Relaxed structures from a DFT study of B substituting for Si at the Σ11 (113)[1-10] symmetric tilt grain boundary in fluorite NiSi2

They can include metastable forms and reference structures, such as a clean host or a free molecule. Learned potentials proposed many of the starting structures, and made any amorphous part.

A periodic cell (1 B, 32 Ni and 63 Si atoms), relaxed in r2SCAN:
96
Lattice="10.7722 0 0 0 10.7722 0 0 0 10.7722" pbc="T T T"
Ni 5.418 0.036 0.033
Ni 10.763 0.006 0.004
Ni 2.697 2.689 0.004
Ni 8.041 2.658 0.034
Ni 5.388 5.381 0.004
Ni 10.763 5.38 0.002
Ni 2.697 8.087 0.002
Ni 8.072 8.087 0.004
Si 1.344 1.347 1.345
Si 4.093 1.348 1.346
B 6.728 1.343 1.344
Si 9.369 1.348 1.346
Si 1.344 4.035 1.346
Si 4.052 4.025 1.346
Si 6.73 3.986 1.346
Si 9.408 4.024 1.345
Si 1.344 6.733 1.345
Si 4.043 6.734 1.346
Si 6.73 6.733 1.345
Si 9.417 6.734 1.346
Si 1.344 9.434 1.346
Si 4.051 9.441 1.345
Si 9.408 9.441 1.346
Si 6.73 9.483 1.346
Ni 2.697 0.006 2.687
Ni 8.041 0.037 2.657
Ni 5.419 2.658 2.658
Ni 10.764 2.689 2.688
Ni 2.697 5.38 2.689
Ni 8.072 5.381 2.687
Ni 5.389 8.087 2.687
Ni 10.763 8.086 2.689
Si 1.345 1.348 4.033
Si 4.052 1.347 4.024
Si 6.731 1.348 3.985
Si 9.408 1.346 4.024
Si 1.344 4.036 4.035
Si 4.056 4.023 4.021
Si 6.73 4.025 4.024
Si 9.421 4.039 4.037
Si 1.344 6.734 4.036
Si 4.041 6.733 4.035
Si 6.73 6.734 4.033
Si 9.419 6.732 4.035
Si 1.344 9.429 4.034
Si 4.039 9.43 4.036
Si 6.73 9.441 4.024
Si 9.405 9.445 4.021
Ni 5.388 0.006 5.379
Ni 10.763 0.004 5.378
Ni 2.697 2.691 5.379
Ni 8.072 2.689 5.379
Ni 5.387 5.38 5.378
Ni 10.768 5.385 5.383
Ni 2.692 8.082 5.383
Ni 8.074 8.087 5.378
Si 1.343 1.346 6.731
Si 4.043 1.348 6.732
Si 6.73 1.347 6.731
Si 9.417 1.348 6.732
Si 1.344 4.038 6.732
Si 4.04 4.036 6.731
Si 6.73 4.035 6.732
Si 9.419 4.036 6.732
Si 1.344 6.733 6.731
Si 4.04 6.734 6.732
Si 6.73 6.733 6.731
Si 9.421 6.734 6.732
Si 1.344 9.43 6.732
Si 4.04 9.429 6.731
Si 6.73 9.433 6.732
Si 9.419 9.429 6.731
Ni 2.697 0.004 8.084
Ni 8.071 0.006 8.084
Ni 5.388 2.689 8.085
Ni 10.763 2.691 8.085
Ni 2.692 5.385 8.08
Ni 8.073 5.38 8.085
Ni 5.386 8.087 8.085
Ni 10.768 8.082 8.08
Si 1.344 1.348 9.431
Si 4.051 1.346 9.438
Si 9.408 1.347 9.439
Si 1.344 4.036 9.428
Si 4.04 4.039 9.428
Si 6.73 4.025 9.439
Si 9.405 4.023 9.443
Si 1.344 6.734 9.428
Si 4.04 6.733 9.428
Si 6.73 6.734 9.431
Si 9.419 6.733 9.428
Si 1.343 9.429 9.428
Si 4.055 9.445 9.443
Si 6.729 9.441 9.439
Si 9.421 9.43 9.427
Si 6.73 1.348 9.48

A periodic cell (1 B, 42 Ni and 83 Si atoms), relaxed in r2SCAN with the first 21 atoms held:
126
Lattice="5.7128 -6.3158 0 5.7128 6.3158 0 0 0 23.3645" pbc="T T T"
Si 3.197 -3.366 0
Si 7.006 -3.366 0
Si 5.135 -1.866 0
Si 8.944 -1.866 0
Ni 1.745 0.496 0
Ni 5.553 0.496 0
Ni 9.362 0.496 0
Si 5.102 2.95 0
Si 7.039 4.45 0
Si 3.672 -0.09 1.33
Si 7.48 -0.09 1.33
Si 11.289 -0.09 1.33
Ni 3.865 -2.356 1.942
Ni 7.674 -2.356 1.942
Ni 5.769 3.96 1.942
Ni 3.865 -2.356 21.422
Ni 7.674 -2.356 21.422
Ni 5.769 3.96 21.422
Si 3.672 -0.09 22.034
Si 7.48 -0.09 22.034
Si 11.289 -0.09 22.034
Si 1.862 1.622 2.094
Si 5.671 1.622 2.096
Si 9.48 1.622 2.095
Si 5.74 -2.882 3.07
Si 3.836 3.432 3.068
Si 7.646 3.433 3.07
Ni 5.69 -5.235 3.358
Ni 3.786 1.079 3.356
Ni 7.596 1.08 3.359
Si 3.809 -1.193 3.875
Si 7.615 -1.192 3.874
Si 5.714 5.124 3.872
Si 1.888 0.529 4.582
Si 5.697 0.526 4.584
Si 9.506 0.529 4.585
Ni 1.91 -1.723 5.157
Ni 5.716 -1.723 5.159
Ni 9.526 -1.727 5.152
Si 5.698 -4.034 5.367
Si 3.79 2.278 5.366
Si 7.603 2.281 5.369
Si 7.617 -2.3 6.343
Si 5.717 4.011 6.338
Si 3.817 -2.292 6.355
Ni 1.885 1.708 6.559
Ni 5.695 1.7 6.553
Ni 9.508 1.716 6.558
Si 1.91 -0.549 7.136
Si 9.518 -0.54 7.123
Si 5.711 -0.561 7.163
Si 5.695 -5.147 7.836
Si 3.795 1.168 7.834
Si 7.61 1.171 7.834
Ni 7.622 -1.102 8.336
Ni 5.703 5.208 8.342
Ni 3.821 -1.096 8.363
Si 5.675 2.859 8.633
Si 3.814 -3.444 8.674
Si 7.575 -3.435 8.66
Si 9.506 -1.671 9.598
Si 1.928 -1.629 9.593
Si 5.764 -1.686 9.739
Ni 7.565 2.35 9.74
Ni 5.701 -4.029 9.801
Ni 3.753 2.32 9.755
Si 0.064 0.003 10.366
Si 3.945 0.083 10.388
Si 7.705 0.064 10.369
Si 4.321 -4.425 11.684
Si 6.877 -4.379 11.682
Ni 2.027 -0.558 11.683
Ni 9.631 -0.525 11.684
Ni 5.819 -0.356 11.685
B 3.07 1.621 11.685
Si 6.276 1.918 11.681
Si 4.351 3.338 11.684
Si 8.197 3.387 11.683
Si 0.062 0.003 13.002
Si 3.942 0.081 12.98
Si 7.703 0.063 13
Ni 5.701 -4.03 13.565
Si 5.765 -1.687 13.629
Ni 3.751 2.318 13.612
Ni 7.563 2.348 13.625
Si 9.506 -1.674 13.77
Si 1.928 -1.632 13.773
Si 3.813 -3.446 14.692
Si 7.573 -3.435 14.707
Si 5.673 2.858 14.733
Ni 3.821 -1.099 15.002
Ni 7.622 -1.103 15.031
Ni 5.703 5.205 15.024
Si 5.695 -5.15 15.53
Si 3.794 1.165 15.533
Si 7.609 1.169 15.532
Si 5.71 -0.563 16.202
Si 1.909 -0.549 16.229
Si 9.517 -0.541 16.242
Ni 1.883 1.706 16.807
Ni 5.693 1.697 16.812
Ni 9.507 1.715 16.807
Si 3.817 -2.294 17.011
Si 7.617 -2.302 17.024
Si 5.717 4.008 17.028
Si 5.696 -4.033 17.997
Si 3.788 2.278 17.998
Si 7.601 2.28 17.995
Ni 1.91 -1.724 18.208
Ni 5.716 -1.724 18.206
Ni 9.527 -1.727 18.213
Si 1.888 0.527 18.784
Si 5.696 0.524 18.782
Si 9.505 0.528 18.78
Si 3.808 -1.191 19.489
Si 7.614 -1.191 19.49
Si 5.713 5.126 19.493
Ni 5.689 -5.235 20.007
Ni 3.784 1.08 20.009
Ni 7.595 1.08 20.006
Si 5.74 -2.882 20.293
Si 3.836 3.431 20.296
Si 7.646 3.432 20.294
Si 1.861 1.623 21.269
Si 5.669 1.623 21.268
Si 9.478 1.623 21.269

A periodic cell (1 B, 42 Ni and 83 Si atoms), relaxed in r2SCAN with the first 21 atoms held:
126
Lattice="5.7128 -6.3158 0 5.7128 6.3158 0 0 0 23.3645" pbc="T T T"
Si 3.197 -3.366 0
Si 7.006 -3.366 0
Si 5.135 -1.866 0
Si 8.944 -1.866 0
Ni 1.745 0.496 0
Ni 5.553 0.496 0
Ni 9.362 0.496 0
Si 5.102 2.95 0
Si 7.039 4.45 0
Si 3.672 -0.09 1.33
Si 7.48 -0.09 1.33
Si 11.289 -0.09 1.33
Ni 3.865 -2.356 1.942
Ni 7.674 -2.356 1.942
Ni 5.769 3.96 1.942
Ni 3.865 -2.356 21.422
Ni 7.674 -2.356 21.422
Ni 5.769 3.96 21.422
Si 3.672 -0.09 22.034
Si 7.48 -0.09 22.034
Si 11.289 -0.09 22.034
Si 1.87 1.625 2.09
Si 5.68 1.626 2.09
Si 9.496 1.626 2.095
Si 5.748 -2.87 3.073
Si 3.84 3.445 3.068
Si 7.651 3.446 3.066
Ni 3.795 1.09 3.35
Ni 7.61 1.088 3.347
Ni 5.716 -5.219 3.372
Si 3.826 -1.18 3.867
Si 7.629 -1.182 3.87
Si 5.726 5.143 3.859
Si 5.711 0.542 4.569
Si 1.916 0.557 4.605
Si 9.522 0.551 4.579
Ni 1.927 -1.702 5.144
Ni 9.543 -1.7 5.148
Ni 5.734 -1.707 5.157
Si 7.632 2.3 5.35
Si 5.74 -4.013 5.384
Si 3.819 2.301 5.357
Si 3.828 -2.263 6.349
Si 5.738 4.06 6.315
Si 7.648 -2.27 6.358
Ni 5.726 1.726 6.532
Ni 9.532 1.738 6.55
Ni 1.949 1.756 6.595
Si 1.942 -0.501 7.115
Si 5.744 -0.534 7.138
Si 9.547 -0.517 7.126
Si 5.737 -5.09 7.829
Si 7.636 1.182 7.811
Si 3.859 1.221 7.882
Ni 3.822 -1.051 8.35
Ni 5.755 5.285 8.32
Ni 7.664 -1.094 8.367
Si 5.738 2.962 8.547
Si 3.814 -3.411 8.639
Si 7.698 -3.44 8.737
Si 1.938 -1.568 9.624
Si 5.721 -1.597 9.607
Si 9.601 -1.587 9.636
Ni 7.541 2.396 9.691
Ni 5.699 -3.934 9.768
Ni 4.034 2.387 9.848
Si 5.798 -6.213 10.369
Si 3.863 0.121 10.414
Si 7.674 0.146 10.351
Si 5.956 1.817 11.382
Si 4.307 -4.381 11.616
Si 6.496 -2.966 11.648
Ni 5.805 -0.505 11.683
Ni 9.527 -0.387 11.676
Si 3.172 3.292 11.693
Si 8.062 3.348 11.674
Ni 1.974 -0.42 11.756
B 1.917 1.683 12.749
Si 0.049 0.043 12.967
Si 3.854 0.09 13
Si 7.645 0.135 13.008
Ni 5.709 -4.024 13.538
Ni 7.404 2.362 13.582
Si 5.723 -1.651 13.721
Si 9.507 -1.637 13.708
Ni 3.68 2.311 13.672
Si 1.879 -1.647 13.765
Si 3.738 -3.483 14.644
Si 5.59 2.897 14.742
Si 7.531 -3.468 14.773
Ni 3.803 -1.148 14.999
Ni 7.604 -1.134 15.012
Ni 5.682 5.238 15.009
Si 5.652 -5.151 15.533
Si 7.546 1.162 15.493
Si 3.786 1.118 15.57
Si 1.886 -0.571 16.226
Si 5.695 -0.572 16.231
Si 9.486 -0.557 16.231
Ni 1.855 1.689 16.802
Ni 5.667 1.69 16.819
Ni 9.46 1.705 16.765
Si 3.79 -2.315 17.009
Si 7.604 -2.303 17.045
Si 5.688 4.013 17.018
Si 5.657 -4.049 17.989
Si 3.764 2.27 18.005
Si 7.576 2.275 17.99
Ni 1.887 -1.732 18.205
Ni 5.696 -1.74 18.213
Ni 9.511 -1.731 18.217
Si 1.868 0.518 18.786
Si 5.682 0.515 18.79
Si 9.485 0.527 18.763
Si 3.791 -1.198 19.488
Si 7.6 -1.195 19.497
Si 5.696 5.123 19.495
Ni 5.668 -5.235 20
Ni 3.767 1.074 20.01
Ni 7.585 1.077 20.004
Si 5.735 -2.888 20.298
Si 3.832 3.428 20.298
Si 7.639 3.429 20.289
Si 1.845 1.621 21.267
Si 5.66 1.621 21.266
Si 9.468 1.621 21.269

A periodic cell (42 Ni and 84 Si atoms), relaxed in r2SCAN with the first 21 atoms held:
126
Lattice="5.7128 -6.3158 0 5.7128 6.3158 0 0 0 23.3645" pbc="T T T"
Si 3.197 -3.366 0
Si 7.006 -3.366 0
Si 5.135 -1.866 0
Si 8.944 -1.866 0
Ni 1.745 0.496 0
Ni 5.553 0.496 0
Ni 9.362 0.496 0
Si 5.102 2.95 0
Si 7.039 4.45 0
Si 3.672 -0.09 1.33
Si 7.48 -0.09 1.33
Si 11.289 -0.09 1.33
Ni 3.865 -2.356 1.942
Ni 7.674 -2.356 1.942
Ni 5.769 3.96 1.942
Ni 3.865 -2.356 21.422
Ni 7.674 -2.356 21.422
Ni 5.769 3.96 21.422
Si 3.672 -0.09 22.034
Si 7.48 -0.09 22.034
Si 11.289 -0.09 22.034
Si 1.869 1.625 2.086
Si 5.677 1.626 2.088
Si 9.492 1.626 2.091
Si 5.747 -2.871 3.065
Si 3.839 3.445 3.062
Si 7.65 3.447 3.061
Ni 3.792 1.091 3.348
Ni 7.606 1.09 3.346
Ni 5.712 -5.221 3.362
Si 3.819 -1.178 3.86
Si 7.624 -1.18 3.861
Si 5.722 5.143 3.854
Si 5.707 0.545 4.565
Si 1.909 0.555 4.594
Si 9.521 0.551 4.569
Ni 1.921 -1.701 5.138
Ni 5.728 -1.705 5.144
Ni 9.536 -1.701 5.137
Si 3.809 2.303 5.349
Si 7.625 2.303 5.343
Si 5.733 -4.012 5.366
Si 3.825 -2.262 6.333
Si 7.639 -2.274 6.339
Si 5.73 4.061 6.307
Ni 5.715 1.736 6.529
Ni 9.533 1.743 6.537
Ni 1.932 1.751 6.58
Si 1.93 -0.504 7.104
Si 5.734 -0.523 7.109
Si 9.538 -0.511 7.101
Si 5.728 -5.086 7.829
Si 7.633 1.178 7.775
Si 3.838 1.225 7.862
Ni 7.649 -1.085 8.338
Ni 3.82 -1.046 8.33
Ni 5.739 5.283 8.311
Si 3.82 -3.408 8.623
Si 5.718 2.953 8.555
Si 7.671 -3.433 8.705
Si 1.929 -1.609 9.576
Si 5.716 -1.578 9.572
Si 9.578 -1.571 9.588
Ni 7.558 2.382 9.646
Ni 5.694 -3.921 9.777
Ni 3.976 2.399 9.83
Si 7.663 0.159 10.325
Si 5.776 -6.222 10.354
Si 3.839 0.104 10.385
Si 5.883 1.852 11.226
Si 4.264 -4.375 11.603
Si 6.449 -2.812 11.621
Ni 1.962 -0.585 11.709
Ni 5.792 -0.45 11.662
Ni 9.507 -0.393 11.66
Si 7.976 3.301 11.675
Si 3.211 3.484 11.662
Si 1.945 1.555 12.467
Si 3.918 0.042 13.006
Si 11.396 -0.013 12.975
Si 7.635 0.157 13.019
Ni 5.698 -4.004 13.526
Si 5.742 -1.638 13.735
Si 9.496 -1.617 13.745
Ni 3.728 2.349 13.654
Ni 7.463 2.358 13.653
Si 1.883 -1.67 13.796
Si 3.76 -3.473 14.677
Si 7.553 -3.445 14.791
Si 5.623 2.902 14.762
Ni 3.82 -1.129 15.009
Ni 7.606 -1.12 15.031
Ni 5.68 5.249 15.028
Si 5.662 -5.133 15.534
Si 7.562 1.159 15.539
Si 3.797 1.144 15.565
Si 1.895 -0.559 16.232
Si 5.701 -0.554 16.255
Si 9.492 -0.543 16.255
Ni 1.866 1.696 16.809
Ni 5.672 1.705 16.835
Ni 9.478 1.716 16.789
Si 3.8 -2.303 17.019
Si 5.692 4.023 17.032
Si 7.609 -2.299 17.057
Si 5.672 -4.043 18.003
Si 3.769 2.278 18.015
Si 7.586 2.283 18.003
Ni 1.894 -1.723 18.208
Ni 5.703 -1.734 18.224
Ni 9.513 -1.723 18.227
Si 1.875 0.524 18.791
Si 5.687 0.521 18.8
Si 9.494 0.533 18.779
Si 3.795 -1.193 19.495
Si 7.603 -1.188 19.506
Si 5.702 5.127 19.5
Ni 5.677 -5.233 20.008
Ni 3.772 1.078 20.015
Ni 7.59 1.083 20.011
Si 5.737 -2.886 20.305
Si 3.833 3.431 20.304
Si 7.641 3.435 20.294
Si 1.851 1.622 21.272
Si 5.664 1.622 21.271
Si 9.473 1.623 21.273

A periodic cell (1 B, 42 Ni and 83 Si atoms), relaxed in r2SCAN with the first 21 atoms held:
126
Lattice="5.7128 -6.3158 0 5.7128 6.3158 0 0 0 23.3645" pbc="T T T"
Si 3.197 -3.366 0
Si 7.006 -3.366 0
Si 5.135 -1.866 0
Si 8.944 -1.866 0
Ni 1.745 0.496 0
Ni 5.553 0.496 0
Ni 9.362 0.496 0
Si 5.102 2.95 0
Si 7.039 4.45 0
Si 3.672 -0.09 1.33
Si 7.48 -0.09 1.33
Si 11.289 -0.09 1.33
Ni 3.865 -2.356 1.942
Ni 7.674 -2.356 1.942
Ni 5.769 3.96 1.942
Ni 3.865 -2.356 21.422
Ni 7.674 -2.356 21.422
Ni 5.769 3.96 21.422
Si 3.672 -0.09 22.034
Si 7.48 -0.09 22.034
Si 11.289 -0.09 22.034
Si 1.862 1.62 2.092
Si 5.678 1.62 2.095
Si 9.472 1.619 2.093
Si 5.742 -2.884 3.069
Si 3.837 3.433 3.071
Si 7.647 3.425 3.069
Ni 5.682 -5.243 3.344
Ni 3.794 1.075 3.345
Ni 7.598 1.077 3.372
Si 3.818 -1.197 3.873
Si 7.621 -1.199 3.882
Si 5.71 5.118 3.876
Si 1.89 0.516 4.551
Si 5.698 0.524 4.589
Si 9.511 0.525 4.594
Ni 1.914 -1.736 5.143
Ni 5.731 -1.734 5.161
Ni 9.522 -1.732 5.166
Si 5.701 -4.044 5.345
Si 3.804 2.274 5.349
Si 7.612 2.276 5.385
Si 3.822 -2.292 6.348
Si 5.723 4.019 6.348
Si 7.624 -2.344 6.4
Ni 1.897 1.686 6.504
Ni 5.692 1.707 6.57
Ni 9.534 1.713 6.579
Si 1.923 -0.558 7.11
Si 5.741 -0.549 7.13
Si 9.53 -0.543 7.133
Si 5.788 -5.096 7.821
Si 7.619 1.146 7.821
Si 3.738 1.217 7.818
B 7.563 -3.499 8.332
Ni 3.835 -1.072 8.346
Ni 5.735 5.248 8.34
Ni 7.645 -1.161 8.359
Si 3.862 -3.434 8.664
Si 5.608 2.883 8.658
Si 1.943 -1.619 9.586
Si 5.755 -1.579 9.591
Si 9.559 -1.575 9.596
Ni 5.911 -3.904 9.7
Ni 3.492 2.441 9.654
Ni 7.559 2.361 9.705
Si 0.139 0.11 10.338
Si 7.725 0.098 10.34
Si 3.883 0.156 10.328
Si 4.422 -4.414 11.624
Si 6.264 1.917 11.642
Si 4.334 3.361 11.616
Si 6.263 -2.822 11.693
Ni 2.032 -0.478 11.677
Ni 5.813 -0.419 11.674
Ni 9.664 -0.436 11.667
Si 2.358 1.9 11.665
Si 8.239 3.375 11.656
Si 0.109 0.111 13.007
Si 3.898 0.129 13.005
Si 7.728 0.129 12.994
Ni 5.658 -3.925 13.607
Ni 3.706 2.392 13.595
Ni 7.539 2.391 13.597
Si 9.544 -1.592 13.742
Si 1.929 -1.598 13.762
Si 5.73 -1.568 13.776
Si 3.764 -3.412 14.725
Si 5.655 2.906 14.715
Si 7.57 -3.4 14.753
Ni 3.812 -1.062 15.028
Ni 7.625 -1.05 15.018
Ni 5.716 5.254 15.022
Si 5.697 -5.106 15.531
Si 3.782 1.213 15.522
Si 7.596 1.216 15.525
Si 1.901 -0.517 16.247
Si 5.712 -0.511 16.248
Si 9.52 -0.515 16.241
Ni 1.879 1.735 16.821
Ni 5.684 1.74 16.804
Ni 9.496 1.738 16.808
Si 3.809 -2.27 17.026
Si 7.619 -2.264 17.026
Si 5.712 4.047 17.02
Si 5.686 -4.014 18.008
Si 3.786 2.301 18.008
Si 7.591 2.301 18
Ni 1.904 -1.706 18.217
Ni 5.715 -1.702 18.216
Ni 9.524 -1.703 18.215
Si 1.882 0.546 18.789
Si 9.5 0.548 18.782
Si 5.69 0.55 18.781
Si 3.805 -1.178 19.499
Si 7.614 -1.178 19.5
Si 5.708 5.138 19.498
Ni 5.683 -5.225 20.013
Ni 3.782 1.09 20.014
Ni 7.588 1.092 20.006
Si 5.74 -2.871 20.297
Si 3.836 3.444 20.296
Si 7.644 3.443 20.297
Si 1.858 1.626 21.273
Si 5.668 1.626 21.272
Si 9.472 1.625 21.272

A periodic cell (1 B, 42 Ni and 83 Si atoms), relaxed in r2SCAN with the first 21 atoms held:
126
Lattice="5.7128 -6.3158 0 5.7128 6.3158 0 0 0 23.3645" pbc="T T T"
Si 3.197 -3.366 0
Si 7.006 -3.366 0
Si 5.135 -1.866 0
Si 8.944 -1.866 0
Ni 1.745 0.496 0
Ni 5.553 0.496 0
Ni 9.362 0.496 0
Si 5.102 2.95 0
Si 7.039 4.45 0
Si 3.672 -0.09 1.33
Si 7.48 -0.09 1.33
Si 11.289 -0.09 1.33
Ni 3.865 -2.356 1.942
Ni 7.674 -2.356 1.942
Ni 5.769 3.96 1.942
Ni 3.865 -2.356 21.422
Ni 7.674 -2.356 21.422
Ni 5.769 3.96 21.422
Si 3.672 -0.09 22.034
Si 7.48 -0.09 22.034
Si 11.289 -0.09 22.034
Si 1.86 1.621 2.095
Si 5.67 1.621 2.096
Si 9.478 1.62 2.091
Si 5.741 -2.884 3.07
Si 3.837 3.429 3.068
Si 7.645 3.429 3.07
Ni 5.683 -5.24 3.35
Ni 3.784 1.076 3.354
Ni 7.598 1.075 3.352
Si 3.81 -1.195 3.878
Si 7.621 -1.196 3.874
Si 5.713 5.12 3.873
Si 1.883 0.521 4.569
Si 5.7 0.522 4.573
Si 9.505 0.519 4.586
Ni 1.904 -1.73 5.16
Ni 5.726 -1.729 5.161
Ni 9.531 -1.735 5.152
Si 5.692 -4.042 5.356
Si 3.795 2.268 5.367
Si 7.606 2.273 5.36
Si 3.814 -2.294 6.342
Si 7.634 -2.306 6.352
Si 5.713 4.011 6.357
Ni 1.874 1.687 6.538
Ni 5.713 1.688 6.546
Ni 9.506 1.703 6.554
Si 1.884 -0.557 7.142
Si 5.755 -0.56 7.146
Si 9.533 -0.569 7.157
Si 5.695 -5.159 7.834
Si 7.617 1.143 7.837
Si 3.796 1.201 7.822
Ni 3.824 -1.072 8.344
Ni 7.699 -1.14 8.384
Ni 5.671 5.197 8.386
Si 7.556 -3.46 8.611
Si 3.763 -3.43 8.623
Si 5.671 2.878 8.626
Si 1.922 -1.63 9.592
Si 5.759 -1.625 9.594
Ni 5.628 -3.974 9.742
B 9.616 -1.504 9.738
Ni 7.554 2.334 9.735
Ni 3.734 2.446 9.702
Si 5.758 -6.264 10.343
Si 7.819 0.038 10.34
Si 3.926 0.138 10.335
Si 2.474 1.907 11.628
Si 4.361 3.496 11.576
Si 4.354 -4.435 11.686
Si 6.295 -2.936 11.676
Ni 2.033 -0.473 11.661
Ni 5.855 -0.462 11.659
Ni 9.655 -0.474 11.688
Si 6.224 1.909 11.655
Si 8.192 3.377 11.672
Si 0.12 0.114 13.004
Si 3.919 0.113 12.987
Si 7.725 0.118 12.996
Ni 5.645 -3.935 13.624
Ni 3.758 2.39 13.57
Ni 7.532 2.379 13.617
Si 1.931 -1.599 13.758
Si 5.745 -1.595 13.757
Si 9.555 -1.601 13.758
Si 3.762 -3.416 14.735
Si 7.591 -3.418 14.722
Si 5.664 2.908 14.736
Ni 3.82 -1.061 15.014
Ni 7.633 -1.068 15.02
Ni 5.726 5.252 15.027
Si 5.701 -5.111 15.54
Si 3.798 1.212 15.51
Si 7.603 1.202 15.534
Si 1.913 -0.519 16.245
Si 5.718 -0.521 16.241
Si 9.527 -0.518 16.245
Ni 1.893 1.733 16.809
Ni 5.69 1.732 16.812
Ni 9.5 1.733 16.818
Si 3.814 -2.27 17.021
Si 7.625 -2.273 17.022
Si 5.719 4.043 17.027
Si 5.698 -4.018 18.002
Si 3.791 2.298 18.007
Si 7.595 2.298 18.006
Ni 1.912 -1.707 18.216
Ni 5.72 -1.707 18.213
Ni 9.528 -1.706 18.216
Si 1.889 0.545 18.783
Si 5.693 0.544 18.784
Si 9.503 0.545 18.788
Si 3.81 -1.18 19.498
Si 7.617 -1.18 19.497
Si 5.714 5.137 19.499
Ni 5.69 -5.225 20.009
Ni 3.784 1.089 20.014
Ni 7.59 1.089 20.012
Si 5.742 -2.873 20.295
Si 3.837 3.442 20.296
Si 7.645 3.442 20.296
Si 1.86 1.625 21.273
Si 5.669 1.626 21.273
Si 9.477 1.625 21.271

A periodic cell (1 B, 42 Ni and 83 Si atoms), relaxed in r2SCAN with the first 21 atoms held:
126
Lattice="5.7128 -6.3158 0 5.7128 6.3158 0 0 0 23.3645" pbc="T T T"
Si 3.197 -3.366 0
Si 7.006 -3.366 0
Si 5.135 -1.866 0
Si 8.944 -1.866 0
Ni 1.745 0.496 0
Ni 5.553 0.496 0
Ni 9.362 0.496 0
Si 5.102 2.95 0
Si 7.039 4.45 0
Si 3.672 -0.09 1.33
Si 7.48 -0.09 1.33
Si 11.289 -0.09 1.33
Ni 3.865 -2.356 1.942
Ni 7.674 -2.356 1.942
Ni 5.769 3.96 1.942
Ni 3.865 -2.356 21.422
Ni 7.674 -2.356 21.422
Ni 5.769 3.96 21.422
Si 3.672 -0.09 22.034
Si 7.48 -0.09 22.034
Si 11.289 -0.09 22.034
Si 1.856 1.624 2.091
Si 5.665 1.624 2.09
Si 9.473 1.625 2.089
Si 5.739 -2.872 3.062
Si 3.836 3.441 3.067
Si 7.641 3.444 3.07
Ni 5.679 -5.225 3.35
Ni 7.586 1.089 3.35
Ni 3.777 1.086 3.351
Si 3.797 -1.181 3.867
Si 7.613 -1.181 3.864
Si 5.706 5.135 3.864
Si 1.877 0.54 4.571
Si 9.494 0.543 4.572
Si 5.688 0.553 4.579
Ni 5.71 -1.702 5.141
Ni 9.523 -1.711 5.149
Ni 1.89 -1.704 5.158
Si 5.685 -4.016 5.352
Si 3.783 2.293 5.355
Si 7.59 2.298 5.355
Si 3.802 -2.275 6.324
Si 7.61 -2.289 6.327
Si 5.708 4.069 6.375
Ni 1.874 1.719 6.534
Ni 9.492 1.729 6.545
Ni 5.688 1.749 6.553
Si 1.881 -0.526 7.144
Si 5.707 -0.518 7.113
Si 9.509 -0.526 7.111
Si 5.682 -5.123 7.823
Si 3.785 1.192 7.815
Si 7.591 1.189 7.822
Ni 3.807 -1.075 8.32
Ni 7.615 -1.091 8.328
Ni 5.691 5.312 8.423
Si 3.728 -3.396 8.618
Si 7.55 -3.445 8.62
Si 5.663 2.925 8.647
Si 1.894 -1.581 9.647
Si 5.725 -1.643 9.58
Si 9.54 -1.613 9.591
Ni 5.597 -3.997 9.719
Ni 3.723 2.352 9.73
Ni 7.539 2.357 9.739
B 10.981 0.272 10.047
Si 3.928 0.077 10.347
Si 7.728 0.093 10.34
Si 4.455 -4.538 11.633
Ni 9.721 -0.488 11.604
Si 6.328 -2.977 11.651
Ni 5.885 -0.514 11.672
Si 2.464 1.803 11.689
Si 6.292 1.86 11.699
Si 8.287 3.317 11.679
Si 4.407 3.351 11.663
Ni 2.193 -0.59 11.758
Si 0.206 0.046 12.913
Si 4.001 0.077 13.037
Si 7.786 0.068 12.989
Ni 5.681 -3.986 13.604
Ni 3.763 2.347 13.617
Ni 7.578 2.325 13.624
Si 9.594 -1.622 13.734
Si 1.976 -1.669 13.791
Si 5.773 -1.652 13.761
Si 3.802 -3.452 14.729
Si 7.599 -3.455 14.739
Si 5.7 2.869 14.731
Ni 7.661 -1.107 15.014
Ni 5.751 5.221 15.006
Ni 3.862 -1.106 15.052
Si 5.727 -5.153 15.518
Si 3.817 1.17 15.537
Si 7.626 1.162 15.544
Si 1.931 -0.548 16.237
Si 9.555 -0.55 16.238
Si 5.757 -0.548 16.251
Ni 1.901 1.703 16.819
Ni 5.711 1.709 16.818
Ni 9.525 1.704 16.814
Si 3.837 -2.306 17.04
Si 7.643 -2.302 17.025
Si 5.735 4.023 17.019
Si 5.712 -4.037 18.003
Si 3.806 2.278 18.006
Si 7.618 2.281 18.001
Ni 1.924 -1.725 18.214
Ni 5.743 -1.727 18.223
Ni 9.544 -1.727 18.215
Si 1.898 0.526 18.79
Si 5.706 0.528 18.79
Si 9.516 0.525 18.787
Si 3.821 -1.191 19.495
Si 7.634 -1.189 19.498
Si 5.725 5.125 19.495
Ni 5.697 -5.237 20.012
Ni 3.793 1.079 20.014
Ni 7.604 1.082 20.009
Si 5.745 -2.886 20.301
Si 3.84 3.432 20.298
Si 7.648 3.433 20.298
Si 1.868 1.624 21.271
Si 5.677 1.624 21.271
Si 9.485 1.623 21.271
